Relaxed structures: amorphous Si39Sr39Mg22 oxynitride with 23% N

A learned potential made each cell by melting and quenching, and set its density. DFT then relaxed only the atoms.

A cell of the glass (Mg8N10O35Si14Sr14), relaxed in r2SCAN:
81
Lattice="10.5112 0 0 0 10.5112 0 0 0 10.5112" pbc="T T T"
O 9.549 8.155 0.18
O 5.313 0.446 0.285
O 0.07 1.154 0.448
Sr 5.035 5.973 0.385
Sr 7.179 9.289 0.824
O 2.953 9.975 0.785
Mg 10.486 3.144 1.048
O 1.156 4.667 1.035
Si 7.156 3.837 1.514
O 2.816 6.615 1.514
O 3.727 4.123 1.662
Sr 3.815 1.678 1.906
Si 2.466 5.098 1.933
O 8.759 3.544 2.006
Sr 10.423 6.828 2.046
O 6.317 2.567 2.119
N 6.738 5.284 2.207
O 5.83 7.772 2.424
Sr 3.494 8.651 2.748
Sr 10.26 0.337 2.815
O 0.968 8.796 2.934
O 7.855 10.085 3.039
O 0.305 2.786 3.133
Si 6.746 6.645 3.137
O 8.254 7.46 3.447
O 5.007 0.325 3.558
Mg 6.802 1.287 3.611
Si 9.303 3.257 3.569
O 2.162 5.076 3.582
Sr 4.862 4.231 3.919
O 8.605 1.96 4.237
Si 8.121 8.993 4.206
N 3.033 2.003 4.43
Mg 1.611 3.369 4.577
O 9.257 4.482 4.585
O 6.237 6.249 4.655
Mg 0.853 8.696 4.824
Si 4.437 1.174 4.868
O 9.513 9.399 4.947
O 5.712 2.271 5.136
O 3.319 7.965 5.056
Mg 2.389 6.241 5.165
O 7.075 8.789 5.416
Mg 5.322 7.816 5.468
O 0.558 6.917 5.664
Sr 8.542 6.297 5.962
N 4.257 0.155 6.22
O 3.776 5.321 6.219
O 1.021 3.377 6.522
Sr 9.306 2.802 6.63
O 1.246 9.181 6.762
Sr 1.955 1.175 6.858
Mg 3.254 8.866 6.895
Si 0.804 7.6 7.173
Sr 5.586 3.874 7.309
Sr 8.492 9.702 7.389
N 4.907 7.447 7.489
Si 3.709 6.212 7.629
Si 4.872 0.366 7.755
O 7.969 4.49 7.771
N 2.176 6.93 7.871
N 9.867 7.6 8.017
O 6.116 9.782 8.084
O 5.529 1.768 8.245
O 10.268 0.76 8.29
Si 5.86 8.229 8.634
N 3.509 10.346 8.689
Sr 1.305 4.693 8.843
O 3.954 5.109 8.808
N 7.333 7.672 9.149
Si 8.386 4.284 9.37
Si 8.948 7.284 9.417
N 9.688 3.168 9.482
Si 9.623 1.471 9.634
O 8.155 0.786 9.841
Sr 1.063 9.499 9.798
O 9.139 5.694 9.879
Mg 6.477 1.812 9.991
O 4.954 8.489 10.068
Si 4.144 9.98 10.209
N 7.035 3.821 10.31

A cell of the glass (Mg8N10O35Si14Sr14), relaxed in r2SCAN:
81
Lattice="10.5112 0 0 0 10.5112 0 0 0 10.5112" pbc="T T T"
Sr 6.325 3.569 0.206
O 0.26 5.951 0.253
N 2.514 7.647 0.437
Mg 1.974 1.33 0.474
Sr 10.044 3.46 0.541
Sr 0.439 9.358 0.471
Si 3.547 8.969 0.842
O 7.043 9.292 0.792
Sr 8.359 7.029 0.983
O 3.999 3.725 1.088
Si 1.438 6.545 1.232
O 2.628 10.24 1.32
O 8.004 2.34 1.636
O 1.57 2.792 1.624
Sr 4.614 6.208 1.65
O 6.977 5.33 1.961
O 4.531 8.662 2.134
Si 2.787 3.773 2.219
N 2.19 5.407 2.205
O 0.388 7.527 2.176
Mg 6.592 9.456 2.821
O 8.643 8.408 3.143
O 0.374 9.969 3.066
Si 7.667 2.109 3.219
Si 10.267 8.508 3.383
N 6.704 0.812 3.649
Si 6.775 5.094 3.557
Sr 0.771 1.733 3.756
N 3.175 3.154 3.75
O 6.613 3.428 3.767
Sr 2.82 9.391 3.809
Mg 4.94 1.992 3.861
O 9.056 2.466 4.04
N 5.393 5.827 4.184
O 8.132 5.543 4.389
Sr 2.123 5.976 4.584
N 0.242 7.811 4.811
O 6.416 8.322 4.79
Mg 8.279 7.458 4.903
O 4.272 0.347 4.953
Mg 9.152 4.041 5.168
Si 5.294 7.164 5.229
O 3.742 7.728 5.274
O 0.58 4.183 5.564
Mg 2.658 3.217 5.67
O 2.072 1.306 6.075
Sr 6.612 10.393 6.135
Si 3.651 0.954 6.305
O 4.343 2.401 6.547
Sr 5.843 4.268 6.47
Si 0.233 7.973 6.485
O 8.2 3.82 6.819
O 5.591 6.725 6.781
O 9.017 8.103 6.771
O 2.556 4.586 7.053
Si 0.919 4.842 7.086
N 0.793 6.541 7.216
O 1.068 9.176 7.171
O 4.186 10.44 7.503
Sr 3.207 7.866 7.804
Sr 0.435 1.028 7.919
O 8.787 10.477 7.852
Si 8.527 8.905 8.189
N 0.049 4.073 8.318
Si 8.824 4.099 8.286
N 6.889 8.756 8.525
Mg 6.469 6.406 8.558
O 5.461 4.718 8.784
O 8.357 5.61 8.852
Mg 10.196 6.397 8.954
Si 4.365 0.427 9.134
Sr 3.471 3.649 9.083
O 2.94 1.205 9.328
O 5.602 1.401 9.394
O 8.318 3.028 9.379
O 9.479 8.273 9.376
Si 6.139 8.699 10.046
N 4.518 9.415 9.963
Sr 7.987 0.787 10.122
O 0.132 1.08 10.338
O 5.992 7.108 10.371

A cell of the glass (Mg8N10O33Si13Sr14), relaxed in r2SCAN:
78
Lattice="10.3868 0 0 0 10.3868 0 0 0 10.3868" pbc="T T T"
O 7.037 0.403 0.233
O 9.563 8.877 0.204
Si 0.094 5.029 0.343
Mg 8.489 7.218 0.431
Sr 2.378 2.315 0.466
Mg 7.068 4.641 0.602
N 6.043 2.848 0.842
O 8.859 5.238 0.8
O 0.746 6.456 1.003
Sr 9.433 0.836 1.095
O 3.692 4.362 1.104
O 6.68 7.546 1.143
O 0.598 3.86 1.435
Si 5.046 3.803 1.844
O 1.713 0.404 2.222
O 4.274 7.448 2.201
Si 5.796 6.826 2.292
Sr 0.446 8.517 2.318
N 5.988 5.136 2.376
Sr 6.286 0.846 2.672
Sr 2.244 5.439 2.76
O 4.548 2.719 3.019
O 8.435 1.688 3.109
O 8.681 8.786 3.347
Sr 9.335 3.869 3.38
Si 2.244 0.715 3.716
O 6.28 7.504 3.808
Mg 3.797 8.335 3.939
O 1.945 7.65 3.975
N 3.723 0.011 4.214
N 2.199 2.381 4.313
O 8.524 6.182 4.275
Si 7.931 7.689 4.251
Si 3.785 3.078 4.496
O 3.729 4.666 4.505
O 0.951 0.332 4.784
Sr 8.801 0.279 5.098
Sr 5.975 5.287 5.137
O 6.233 0.076 5.17
Si 4.74 0.687 5.492
Si 1.089 1.85 5.581
O 10.086 2.679 5.624
O 1.232 5.685 5.57
Si 1.882 7.162 5.553
N 4.686 2.378 5.768
O 7.837 8.256 5.789
N 3.517 7.605 6.074
Mg 5.934 8.783 6.24
O 0.96 8.089 6.544
Sr 9.405 6.309 6.64
Mg 2.457 9.493 6.765
O 4.355 10.276 6.904
N 1.763 1.566 7.109
O 4.391 5.256 7.226
Sr 2.106 4.205 7.315
N 7.305 4.92 7.253
Si 4.221 6.854 7.472
O 9.693 0.353 7.564
Mg 5.577 3.617 7.708
N 5.774 7.526 7.808
Mg 3.754 1.411 8.078
Sr 9.001 3.08 8.06
Si 0.752 0.721 8.26
Si 6.845 6.185 8.305
O 6.606 2.099 8.605
O 1.787 9.882 8.641
Sr 8.049 9.491 8.748
O 3.797 3.236 8.81
O 8.172 7.043 8.847
O 3.353 6.896 8.909
N 0.359 4.91 9.062
Sr 0.955 7.597 9.179
O 0.369 1.606 9.573
Mg 4.088 5.016 9.636
O 6.024 5.476 9.579
O 4.568 0.779 9.883
Si 6.015 1.594 10.053
Sr 4.798 8.611 10.177

A cell of the glass (Mg7N10O33Si14Sr13), relaxed in r2SCAN:
77
Lattice="10.3408 0 0 0 10.3408 0 0 0 10.3408" pbc="T T T"
N 9.453 1.245 0.007
N 9.516 3.99 0.035
O 4.243 6.738 0.01
N 0.921 9.364 0.038
Si 8.459 2.644 0.133
Si 0.727 0.725 0.307
Mg 9.2 8.618 0.487
N 4.393 1.103 0.62
O 9.323 6.592 0.722
Sr 1.241 5.485 0.792
O 7.139 8.39 0.857
O 2.939 3.487 1.068
O 7.582 2.776 1.509
Sr 5.411 3.901 1.576
Si 4.099 7.146 1.631
N 4.139 8.83 1.677
O 1.048 0.995 1.912
Si 4.589 0.08 1.979
O 2.633 6.737 2.298
Si 7.187 9.099 2.31
O 5.273 6.29 2.383
O 6.246 0.105 2.45
O 8.788 9.432 2.486
Sr 7.863 6.001 2.613
Sr 9.14 1.455 2.837
Sr 1.734 9.168 2.861
O 3.825 0.613 3.319
Sr 2.387 2.537 3.322
O 6.929 8.164 3.613
O 0.025 5.764 3.761
O 5.531 3.516 4.043
Mg 1.97 6.141 4.101
O 3.19 4.739 4.486
O 0.412 2.145 4.691
Sr 4.905 7.213 4.801
Mg 8.521 8.551 4.774
Sr 5.693 1.075 4.893
O 2.454 7.844 5.023
O 0.085 8.868 4.967
Si 4.444 3.956 5.182
Si 9.775 5.781 5.282
O 8.356 6.59 5.384
O 8.176 1.941 5.586
O 9.392 4.236 5.725
O 3.888 2.541 5.806
Si 9.659 2.594 5.779
Si 1.165 8.195 6.013
O 4.97 9.226 6.173
O 5.099 4.962 6.32
N 0.557 6.522 6.357
O 7.603 9.133 6.473
Sr 2.124 1.283 6.947
Sr 7.319 4.186 7.238
O 10.184 2.217 7.272
Si 6.133 9.11 7.26
N 1.393 9.174 7.411
Mg 8.303 7.459 7.489
Sr 8.605 0.513 8.003
Si 0.471 5.893 8.004
O 6.259 7.686 8.105
O 1.319 4.49 8.18
O 6.033 0.025 8.294
Sr 3.606 5.232 8.347
N 9.085 5.749 8.312
O 9.328 8.604 8.767
Si 0.669 8.533 8.858
Mg 0.392 2.997 9.015
N 1.298 6.949 9.039
O 7.402 2.528 9.164
O 4.254 2.971 9.173
Mg 5.704 1.583 9.407
N 1.856 1.603 9.614
Sr 3.442 9.21 9.586
Si 8.744 5.462 9.971
Mg 6.192 7.146 10.023
O 7.11 5.447 10.248
Si 3.259 2.277 10.325

A cell of the glass (Mg8N10O35Si14Sr14), relaxed in r2SCAN:
81
Lattice="10.5112 0 0 0 10.5112 0 0 0 10.5112" pbc="T T T"
O 6.442 0.333 0.283
Sr 6.935 4.68 0.281
N 2.293 9.476 0.391
O 2.57 4.566 0.538
O 0.558 7.367 0.847
Si 5.204 1.188 0.895
O 5.661 2.711 1.068
Si 1.828 8.201 1.413
O 9.017 3.638 1.451
O 4.97 5.462 1.543
O 3.097 7.141 1.473
O 8.009 8.422 1.461
Si 3.338 5.499 1.636
O 10.219 1.357 1.695
Sr 5.465 7.915 1.791
O 4.651 0.463 2.236
Sr 2.022 0.7 2.153
Si 9.741 2.674 2.556
Sr 7.813 0.029 2.821
O 1.471 8.847 2.887
Sr 9.63 7.241 3.066
O 0.513 3.612 3.179
N 2.888 5.101 3.227
Sr 5.094 3.575 3.332
O 2.819 2.396 3.727
Si 2.018 3.811 3.812
O 7.259 6.828 3.815
O 5.926 9.045 3.908
N 8.999 2.05 3.956
Mg 4.917 0.13 4.156
O 7.301 4.082 4.187
N 6.306 1.485 4.657
Si 7.592 2.589 4.704
Si 7.042 8.176 4.709
O 8.448 9.041 4.675
Mg 3.251 5.811 5.121
O 10.486 6.41 5.239
Mg 6.764 5.597 5.311
Sr 1.65 9.302 5.345
O 3.523 0.093 5.453
O 1.962 4.049 5.476
Sr 9.987 4.018 5.598
Mg 2.855 1.953 5.689
N 4.93 5.073 5.938
O 6.62 7.609 6.18
Si 6.152 1.542 6.435
O 0.969 1.555 6.385
N 2.458 7.107 6.42
N 7.663 2.544 6.516
Sr 8.868 0.145 6.555
Si 0.803 6.877 6.583
O 8.102 5.091 6.763
N 4.633 2.328 6.855
O 0.06 8.317 7.043
Si 4.837 3.991 7.204
N 6.357 0.135 7.303
Mg 4.205 0.159 7.336
Mg 1.964 4.528 7.469
Sr 8.515 7.184 7.615
Si 7.688 3.824 7.675
Sr 4.609 7.104 7.748
O 0.444 5.729 7.757
Si 1.096 1.43 8.02
O 6.176 4.121 8.273
O 3.7 4.499 8.312
N 2.296 0.287 8.364
O 10.184 0.848 8.574
O 1.467 2.932 8.655
O 8.583 3.629 8.998
O 4.38 9.456 9.024
Mg 6.356 9.743 9.118
Sr 0.371 9.05 9.322
O 8.412 9.145 9.38
Mg 3.18 3.212 9.745
Si 3.147 10.271 9.714
O 6.355 7.742 9.943
O 8.653 6.543 10.088
Sr 8.664 1.553 10.217
Sr 0.055 5.012 10.25
O 3.812 1.237 10.402
Si 7.92 7.956 10.429

A cell of the glass (Mg8N10O33Si13Sr14), relaxed in r2SCAN:
78
Lattice="10.3868 0 0 0 10.3868 0 0 0 10.3868" pbc="T T T"
O 9.053 2.174 0.202
O 9.604 4.685 0.209
N 7.399 10.199 0.152
Mg 0.516 2.706 0.388
Sr 3.13 7.793 0.363
Si 7.16 8.586 0.417
Sr 4.905 0.726 0.483
N 1.622 0.881 0.486
Si 8.338 3.627 0.505
Mg 9.92 6.615 0.564
O 5.587 8.256 0.894
O 5.049 3.151 1.03
Sr 2.901 4.469 1.349
Sr 6.312 5.855 1.417
O 1.295 6.563 1.518
N 8.258 7.709 1.479
N 0.59 9.116 1.831
Si 1.749 10.369 1.916
O 7.805 3.662 2.041
O 3.332 9.745 1.989
O 0.927 3.258 2.209
O 4.037 6.318 2.393
Sr 8.451 0.375 2.484
Mg 5.102 9.023 2.626
Si 0.902 7.688 2.722
O 5.937 0.345 3.009
Si 8.437 7.464 3.199
Sr 5.814 2.688 3.339
N 1.603 0.848 3.447
Si 1.665 2.531 3.469
O 3.299 3.201 3.496
O 7.391 6.272 3.597
N 10.024 6.941 3.674
Sr 9.304 4.384 3.753
Si 3.543 6.904 3.848
N 2.168 7.899 3.869
O 8.142 8.788 4.175
O 4.777 7.955 4.278
Mg 2.852 9.823 4.384
O 8.427 1.722 4.656
N 1.255 3.397 4.909
Si 2.884 3.984 4.982
N 3.243 5.651 5
O 7.135 3.957 5.194
Mg 1.183 6.704 5.272
Sr 6.204 9.907 5.353
Sr 5.98 6.055 5.52
Si 7.654 2.563 5.835
Mg 9.011 8.314 5.921
O 3.801 0.038 5.982
Sr 0.226 1.396 6.08
O 3.729 3.318 6.203
O 6.373 1.696 6.385
O 0.463 8.284 6.561
O 7.77 6.984 6.891
O 8.746 2.833 7.026
Mg 4.431 1.711 7.08
O 0.873 5.884 7.185
O 8.022 9.47 7.344
O 5.556 8.423 7.469
Mg 3.69 9.232 7.534
Si 7.118 8.186 7.849
Si 0.957 7.395 7.853
Sr 2.912 4.726 7.976
Sr 8.897 5.106 8.128
O 0.828 0.714 8.274
O 2.506 7.762 8.266
Sr 7.499 1.476 8.704
O 3.429 0.462 8.763
O 5.121 2.54 8.825
O 0.008 7.406 9.172
Si 2.029 1.212 9.255
O 1.972 2.895 9.3
O 7.345 7.666 9.384
N 7.115 4.071 9.806
O 4.488 5.064 9.79
Si 5.451 3.714 9.897
Sr 9.942 9.772 9.891
